Relaxed crystal structures

NaInF4 (P2/c), relaxed in HSE06:
{"group": "P2/c", "cell": {"a": 5.238, "b": 6.042, "c": 5.501, "beta": 91.77}, "sites": [["Na", "2f", 0.5, 0.6577, 0.25], ["In", "2e", 0, 0.168, 0.25], ["F", "4g", 0.2049, 0.0989, 0.9306], ["F", "4g", 0.2561, 0.3768, 0.4035]]}
